Relaxed crystal structures

La2NiO4 (P42/ncm), relaxed in HSE06:
{"group": "P4_2/ncm", "origin": 2, "cell": {"a": 5.547, "c": 12.362}, "sites": [["La", "8i", 0.0121, 0.0121, 0.1364], ["Ni", "4c", 0, 0, 0.5], ["O", "4a", 0.75, 0.25, 0], ["O", "4e", 0.25, 0.25, 0.4785], ["O", "8i", 0.043, 0.043, 0.6783]]}

BeRh2O4 (Pnma), relaxed in r2SCANh:
{"group": "Pnma", "cell": {"a": 10.087, "b": 5.82, "c": 4.566}, "sites": [["Rh", "4a", 0, 0, 0], ["Rh", "4c", 0.2698, 0.25, 0.0013], ["Be", "4c", 0.0948, 0.25, 0.4359], ["O", "4c", 0.096, 0.25, 0.7797], ["O", "4c", 0.4456, 0.25, 0.2167], ["O", "8d", 0.162, 0.0257, 0.2659]]}

BeCo2O4 (Pnma), relaxed in HSE06:
{"group": "Pnma", "cell": {"a": 9.406, "b": 5.44, "c": 4.386}, "sites": [["Co", "4a", 0, 0, 0], ["Co", "4c", 0.2659, 0.25, 1.0012], ["Be", "4c", 0.0924, 0.25, 0.4334], ["O", "4c", 0.0928, 0.25, 0.7891], ["O", "4c", 0.4367, 0.25, 0.2331], ["O", "8d", 0.1637, 0.0173, 0.2562]]}
